Relaxed structures: C2/m Ca3V2O8(11-2) on I41/amd HfSiO4(101)

1 cell of Ca3V2O8(11-2) on 2 of HfSiO4(101), with [1-10] along [1-1-1]; the film is strained by +5.0% and −0.5% in the plane and −2.7% along its normal. The learned potential PET-MAD placed the film on the substrate, for up to three pairs of terminations. DFT then relaxed up to 6 Å on each side of the interface, with the rest of the substrate held and the rest of the film rigid, and the same atoms of each slab alone.

The interface (21 Ca, 20 Hf, 136 O, 20 Si and 14 V atoms), relaxed in r2SCAN+rVV10:
211
Lattice="5.5123 0 0 -2.2875 10.5424 0 0 0 56" pbc="T T F"
O -0.031 1.599 7.16
O 3.131 4.772 7.159
O 1.581 6.87 7.16
O -0.769 10.043 7.159
Hf 4.502 3.33 7.33
Hf 0.602 8.601 7.33
O 2.877 2.126 7.619
O -1.023 7.397 7.619
Si 0.278 0.205 7.9
Si 1.891 5.476 7.9
O 0.549 4.485 7.977
O 2.162 9.757 7.977
Si 2.955 2.187 9.197
Si -0.945 7.458 9.197
O 4.289 3.175 9.343
O 0.389 8.446 9.343
O 0.404 0.3 9.579
O 2.016 5.571 9.579
O 3.137 0.805 10.007
O 1.688 2.768 10.007
O -0.763 6.077 10.007
O 3.301 8.039 10.007
Hf 0.305 4.306 10.295
Hf 1.918 9.577 10.295
Hf 1.39 1.03 11.368
Hf 3.002 6.301 11.368
O -0.039 2.537 11.718
O 4.026 4.492 11.718
O 1.573 7.808 11.718
O 0.126 9.763 11.718
O 1.267 5.015 11.981
O 2.879 10.287 11.981
O 2.858 2.115 12.471
Si 4.162 3.079 12.491
O -1.042 7.386 12.471
Si 0.262 8.351 12.491
O 1.097 0.812 13.614
Si 1.406 5.118 13.594
O 2.71 6.083 13.614
Si 3.018 10.39 13.594
O 4.301 3.182 14.104
O 0.401 8.454 14.104
O 4.002 0.392 14.391
O 1.545 3.712 14.391
O 0.102 5.663 14.391
O 3.157 8.983 14.391
Hf 2.55 1.886 14.697
Hf -1.35 7.157 14.697
Hf -0.207 3.925 15.8
Hf 1.406 9.197 15.8
O 2.241 0.149 16.106
O 0.798 2.1 16.106
O 3.854 5.42 16.106
O 2.41 7.371 16.106
O 3.554 2.63 16.392
O -0.346 7.901 16.392
Si 0.937 0.693 16.902
O 1.246 5 16.883
Si 2.55 5.965 16.902
O 2.858 10.271 16.883
Si 3.693 2.733 18.005
O -0.515 3.697 18.025
Si -0.207 8.004 18.005
O 1.097 8.969 18.025
O 1.077 0.797 18.515
O 2.689 6.068 18.515
O 3.833 1.326 18.802
O 2.389 3.277 18.802
O -0.067 6.598 18.802
O -1.51 8.548 18.802
Hf 0.937 4.772 19.108
Hf 2.55 10.043 19.108
Hf 2.081 1.54 20.211
Hf 3.693 6.811 20.211
O 0.629 3.034 20.517
O -0.814 4.985 20.517
O 2.241 8.305 20.517
O 0.798 10.256 20.517
O 0.329 0.244 20.804
O 1.942 5.515 20.804
O 3.533 2.614 21.294
Si -0.675 3.579 21.314
O -0.367 7.885 21.294
Si 0.937 8.85 21.314
Si 0.469 0.347 22.417
O 1.773 1.312 22.436
Si 2.081 5.618 22.417
O 3.385 6.583 22.436
O -0.55 3.666 22.939
O 1.059 8.957 22.93
O 4.675 0.904 23.213
O 2.217 4.196 23.188
O 0.766 6.152 23.184
O -1.694 9.477 23.189
Hf -0.678 7.671 23.522
Hf 3.225 2.383 23.572
Hf 0.453 4.415 24.574
Hf 2.051 9.676 24.625
O 1.47 2.617 24.936
O -0.952 5.914 24.896
O 3.05 7.84 24.851
O 2.926 0.688 24.96
O 0.252 8.399 25.273
O 4.283 3.241 25.411
O 0.327 0.189 25.628
O 1.939 5.464 25.593
Si 1.596 1.208 25.749
Si 3.253 6.462 25.672
O 1.791 9.412 26.801
Si 0.429 8.488 26.91
Si 4.403 3.226 27.07
O 3.398 6.566 27.249
O 1.612 1.353 27.332
O 0.226 4.144 27.344
O 4.483 1.738 27.677
Hf 1.764 5.447 27.733
O 0.664 7.107 27.688
O -0.682 9.268 27.756
Hf 3.205 10.492 27.789
O 3.17 3.889 27.936
Ca 2.394 2.111 29.246
O 2.81 8.644 29.274
O 3.559 0.198 29.709
O 0.722 0.546 29.704
O 2.096 5.796 29.724
Ca -0.361 9.146 30.246
V 2.514 7.409 30.347
Ca 4.411 4.901 30.457
V 4.78 0.97 30.595
O 4.42 2.634 30.583
O -1.473 7.18 31.109
O 1.324 7.97 31.409
O 1.915 1.779 32.039
O 4.792 0.401 32.145
O 3.061 4.566 32.175
O 0.227 4.764 32.301
O -0.561 9.57 32.652
V 1.717 4.883 33.157
V 1.658 0.67 33.269
Ca 4.175 2.739 33.303
Ca -0.581 7.049 33.281
Ca 1.846 9.161 33.395
O 1.742 6.504 33.749
O 3.056 0.82 34.302
O 0.381 1.111 34.345
O 1.854 3.803 34.454
O -1.004 5.549 34.853
O 0.495 8.435 35.103
O 3.248 8.477 35.092
O 4.495 2.941 35.688
Ca 1.554 2.326 36.124
Ca 1.819 6.677 36.149
V -0.874 8.788 36.073
Ca 4.376 0.483 36.169
V 4.517 4.563 36.217
O -0.854 10.41 36.603
O 0.397 4.868 37.197
O 3.15 4.922 37.188
O -0.855 7.795 37.432
O 1.914 9.419 37.727
O 0.188 1.763 37.977
O 2.941 1.805 37.966
O 1.9 6.811 38.562
V 4.331 2.116 38.947
Ca 1.512 0.005 39.022
Ca 1.781 4.353 39.042
Ca -1.041 6.196 38.998
V 1.923 8.433 39.09
O 4.351 3.738 39.477
O 3.314 8.738 40.071
O 0.555 8.792 40.062
O 4.35 1.123 40.306
O 1.606 2.747 40.601
O 0.346 5.676 40.84
O 3.105 5.634 40.851
O 1.593 0.139 41.436
V 1.736 5.986 41.821
Ca 4.429 3.875 41.896
Ca -0.814 8.223 41.916
Ca 1.876 10.066 41.872
V 1.615 1.761 41.964
O 1.756 7.608 42.351
O 0.247 2.12 42.936
O 3.007 2.066 42.945
O 1.755 4.993 43.18
O -0.989 6.618 43.474
O 3.351 9.519 43.63
O 0.569 9.796 43.744
O 4.519 4.04 44.407
Ca 1.545 3.279 44.667
V -0.855 9.871 44.696
Ca 4.301 1.173 44.843
Ca 1.747 7.852 44.796
V -0.961 5.686 44.858
O 1.231 0.898 45.426
O 0.445 6.041 45.777
O 3.225 6.23 45.841
O -0.628 8.647 45.796
O 2.038 9.762 46.14
O 3.508 2.492 46.643
O 0.757 3.398 46.814
Ca 1.957 5.295 47.426
V 4.729 3.259 47.629
Ca -0.823 7.346 47.583
Ca 1.499 0.971 47.825
V 2 9.26 47.794
O 1.504 7.555 47.887
O 4.2 4.851 48.151
O -1.895 9.383 48.327
O 0.925 10.255 48.58
O -0.339 2.204 48.823

The strained slab of C2/m Ca3V2O8(11-2) alone (21 Ca, 56 O and 14 V atoms), relaxed in r2SCAN+rVV10:
91
Lattice="5.5123 0 0 -2.2875 10.5424 0 0 0 33.6" pbc="T T F"
O 1.216 8.18 6.966
O 5.458 0.166 7.478
O 2.758 1.058 7.482
O 1.313 5.545 7.804
O 4.814 2.892 8.089
Ca -0.547 9.402 8.059
V 4.323 1.181 8.151
Ca 1.643 3.045 8.203
V 1.748 7.192 8.175
Ca -0.96 5.188 8.41
O 3.482 7.306 8.54
O 0.808 7.834 9.501
O 4.093 0.705 9.79
O 2.954 4.25 9.87
O 1.254 1.964 10.08
O 0.193 4.823 10.314
O -0.934 9.665 10.451
V 1.782 4.887 11
Ca 4.482 2.73 11.076
Ca -0.895 7.202 11.124
Ca 1.864 9.31 11.09
V 1.481 0.699 11.16
O 2.161 6.482 11.456
O 0.149 0.904 12.194
O 2.861 0.931 12.182
O 1.803 3.938 12.388
O -0.982 5.557 12.667
O 0.517 8.443 12.917
O 3.27 8.485 12.907
O 4.517 2.949 13.502
Ca 1.575 2.334 13.938
V -0.852 8.796 13.888
Ca 4.397 0.491 13.983
V -0.973 4.571 14.031
Ca 1.841 6.685 13.963
O -0.832 10.418 14.418
O 0.419 4.876 15.012
O 3.171 4.93 15.003
O -0.833 7.803 15.247
O 1.935 9.427 15.541
O 0.209 1.771 15.791
O 2.962 1.813 15.78
O 1.922 6.819 16.376
Ca 1.533 0.013 16.837
V 4.353 2.124 16.762
Ca -1.02 6.204 16.812
Ca 1.802 4.361 16.857
V 1.944 8.441 16.905
O 4.372 3.746 17.291
O 3.336 8.746 17.886
O 0.576 8.8 17.877
O 4.372 1.131 18.121
O 1.628 2.755 18.415
O 3.127 5.642 18.665
O 0.368 5.684 18.654
O 1.614 0.147 19.25
V 1.758 5.994 19.636
Ca 4.451 3.883 19.711
Ca -0.793 8.232 19.731
Ca 1.898 10.075 19.686
V 1.637 1.769 19.779
O 1.778 7.616 20.165
O 0.269 2.128 20.75
O 3.029 2.074 20.76
O 1.777 5.001 20.994
O -0.967 6.626 21.289
O 3.373 9.527 21.445
O 0.59 9.804 21.558
O 4.541 4.048 22.222
Ca 1.566 3.287 22.481
V -0.833 9.879 22.51
Ca 1.768 7.86 22.61
Ca 4.323 1.181 22.658
V -0.94 5.694 22.673
O 1.252 0.906 23.24
O 0.467 6.049 23.592
O -0.607 8.655 23.61
O 3.246 6.238 23.656
O 2.06 9.77 23.955
O 3.53 2.5 24.457
O 0.779 3.406 24.628
Ca 1.978 5.303 25.241
V 4.751 3.267 25.444
Ca -0.802 7.354 25.398
Ca 1.521 0.979 25.64
V 2.022 9.268 25.608
O 1.526 7.563 25.701
O 4.222 4.859 25.966
O -1.873 9.391 26.142
O 0.947 10.263 26.394
O -0.317 2.212 26.637
